Relaxed point defects in WCo3Ge4 (R3)

Each is one defect in a periodic cell, named by the atoms that it adds and removes. Nearby atoms may have rearranged, and its site needn't be the most stable one. Unless it was free, the lattice is the bulk crystal's, which may come from another functional.

As in place of one W atom (AsCo24Ge32W7, net moment 21.4 μB), relaxed in r2SCAN:
64
Lattice="-6.7077 -3.8727 -5.4903 -6.7077 3.8727 5.4903 0 7.7454 -5.4903" pbc="T T T"
As -6.703 3.875 -9.483
Ge -7.416 2.244 -7.556
Ge -4.935 4.074 -7.557
Ge -7.76 5.306 -7.556
W -6.656 -0.04 -7.152
W -10.117 5.792 -7.153
W -3.337 5.874 -7.153
Co -5.689 2.458 -5.806
Co -8.437 3.704 -5.806
Co -5.983 5.461 -5.805
Ge -7.34 -1.556 -5.122
Ge -5.018 0.159 -5.072
Ge -10.764 4.273 -5.072
Ge -1.682 6.04 -5.123
Ge -11.089 7.141 -5.123
Ge -4.329 7.192 -5.073
Ge -7.678 1.253 -5.02
Ge -3.945 4.342 -5.02
Ge -8.487 6.03 -5.02
W -10.039 1.939 -4.425
W -3.359 1.954 -4.425
W -6.713 7.732 -4.425
Ge -6.703 3.875 -4.134
Co -5.895 1.453 -3.171
Co -9.204 4.385 -3.172
Co -5.012 5.787 -3.172
Co -5.901 -1.551 -3.148
Co -8.37 -0.064 -3.121
Co -2.459 4.402 -3.121
Co -11.805 5.893 -3.147
Co -9.282 7.288 -3.121
Co -2.406 7.282 -3.147
Ge -10.661 0.381 -2.322
Ge -3.945 0.44 -2.303
Ge -8.422 2.189 -2.31
Ge -1.7 2.195 -2.322
Ge -11.058 3.204 -2.303
Ge -4.384 3.23 -2.311
Ge -7.305 6.206 -2.31
Ge -5.108 7.983 -2.303
Ge -7.751 9.049 -2.323
W -6.704 3.875 -1.659
Ge -6.67 0.05 -1.427
Ge -10.032 5.757 -1.428
Ge -3.41 5.816 -1.428
Co -9.123 0.568 -0.378
Co -2.343 0.583 -0.408
Co -11.736 1.744 -0.409
Co -5.016 1.845 -0.365
Co -9.305 3.428 -0.364
Co -2.631 3.434 -0.378
Co -5.79 6.352 -0.364
Co -8.358 7.623 -0.378
Co -6.034 9.297 -0.409
Ge -7.338 2.337 0.403
Ge -5.055 4.095 0.404
Ge -7.719 5.193 0.403
Ge -10.114 1.914 1.339
Ge -3.301 1.902 1.339
Ge -6.697 7.809 1.339
Co -5.851 2.438 2.329
Co -8.375 3.856 2.328
Co -5.886 5.332 2.329
Ge -6.704 3.875 4.137

As in place of one Co atom (AsCo23Ge32W8, net moment 20.7 μB), relaxed in r2SCAN:
64
Lattice="-6.7077 -3.8727 -5.4903 -6.7077 3.8727 5.4903 0 7.7454 -5.4903" pbc="T T T"
W -6.666 3.91 -9.851
Ge -7.311 2.343 -7.807
Ge -4.954 4.105 -7.809
Ge -7.686 5.055 -7.739
W -10.01 5.869 -7.225
W -6.691 0.041 -7.087
W -3.294 5.84 -7.117
Co -5.644 2.56 -5.882
Co -5.964 5.309 -5.891
Co -8.385 3.843 -5.813
Ge -7.34 -1.61 -5.211
Ge -7.624 1.549 -5.147
Ge -3.929 4.274 -5.094
Ge -8.37 6.125 -5.12
Ge -5.09 0.267 -4.996
Ge -10.628 4.266 -5.018
Ge -1.646 6.031 -5.002
Ge -4.378 6.927 -5.029
Ge -11.037 7.104 -5.023
W -3.331 1.951 -4.407
W -6.637 7.778 -4.394
W -9.961 1.87 -4.312
Ge -6.717 3.912 -4.123
As -8.902 -0.392 -3.584
Co -5.751 -1.427 -3.107
Co -5.917 1.597 -3.082
Co -9.111 4.385 -3.095
Co -2.461 4.409 -3.137
Co -11.683 5.744 -3.116
Co -2.631 7.238 -3.097
Co -9.256 7.274 -3.145
Co -5.022 5.703 -3.046
Ge -4.364 3.291 -2.353
Ge -3.979 0.417 -2.33
Ge -1.69 2.199 -2.322
Ge -11.07 3.269 -2.269
Ge -7.303 6.238 -2.314
Ge -7.702 9.026 -2.297
Ge -8.386 2.09 -2.225
Ge -5.05 7.97 -2.215
Ge -10.813 0.487 -2.09
W -6.717 3.897 -1.635
Ge -6.675 0.092 -1.409
Ge -10.006 5.802 -1.405
Ge -3.337 5.775 -1.341
Co -5.163 2.015 -0.469
Co -2.733 3.3 -0.454
Co -2.463 0.458 -0.412
Co -9.25 3.479 -0.366
Co -5.789 6.348 -0.354
Co -8.328 7.675 -0.351
Co -9.144 0.616 -0.299
Co -11.698 1.914 -0.307
Co -5.872 9.22 -0.338
Ge -7.369 2.353 0.501
Ge -5.094 4.16 0.51
Ge -7.706 5.21 0.459
Ge -3.726 1.584 1.271
Ge -10.039 2.003 1.38
Ge -6.659 7.758 1.387
Co -5.82 2.48 2.394
Co -8.362 3.836 2.382
Co -5.968 5.364 2.406
Ge -6.744 3.816 4.117

As in place of one Ge atom (AsCo24Ge31W8, net moment 23.4 μB), relaxed in r2SCAN:
64
Lattice="-6.7077 -3.8727 -5.4903 -6.7077 3.8727 5.4903 0 7.7454 -5.4903" pbc="T T T"
W -6.708 3.873 -9.868
Ge -7.349 2.339 -7.797
Ge -5.059 4.085 -7.797
Ge -7.716 5.195 -7.797
W -6.702 -0.001 -7.145
W -10.065 5.805 -7.145
W -3.356 5.814 -7.145
Co -5.865 2.442 -5.847
Co -8.368 3.858 -5.847
Co -5.89 5.318 -5.847
Ge -7.318 -1.55 -5.033
Ge -5.063 0.248 -5.034
Ge -7.761 1.258 -5.045
Ge -10.669 4.261 -5.034
Ge -3.917 4.268 -5.045
Ge -8.445 6.092 -5.045
Ge -1.707 6.055 -5.033
Ge -11.099 7.112 -5.033
Ge -4.391 7.109 -5.034
W -10.063 1.93 -4.388
W -3.348 1.938 -4.388
W -6.712 7.75 -4.388
As -6.708 3.873 -4.178
Co -5.764 -1.394 -3.089
Co -8.374 -0.118 -3.099
Co -5.966 1.512 -3.101
Co -9.123 4.411 -3.101
Co -2.418 4.424 -3.099
Co -11.741 5.689 -3.089
Co -5.034 5.696 -3.101
Co -9.33 7.311 -3.099
Co -2.618 7.324 -3.089
Ge -10.702 0.394 -2.323
Ge -3.986 0.408 -2.32
Ge -8.438 2.135 -2.297
Ge -1.698 2.153 -2.323
Ge -11.069 3.248 -2.32
Ge -4.338 3.243 -2.297
Ge -7.347 6.24 -2.297
Ge -5.068 7.962 -2.32
Ge -7.723 9.071 -2.323
W -6.708 3.873 -1.713
Ge -6.701 0.006 -1.384
Ge -10.06 5.801 -1.384
Ge -3.362 5.812 -1.384
Co -9.209 0.521 -0.397
Co -2.493 0.496 -0.385
Co -11.739 1.911 -0.385
Co -5.028 1.909 -0.387
Co -9.248 3.4 -0.387
Co -2.555 3.382 -0.397
Co -5.847 6.309 -0.387
Co -8.359 7.715 -0.397
Co -5.891 9.211 -0.385
Ge -7.308 2.333 0.442
Ge -5.074 4.122 0.442
Ge -7.741 5.163 0.442
Ge -10.061 1.942 1.343
Ge -3.359 1.934 1.343
Ge -6.703 7.742 1.343
Co -5.778 2.486 2.387
Co -8.374 3.761 2.387
Co -5.971 5.372 2.387
Ge -6.708 3.873 4.111
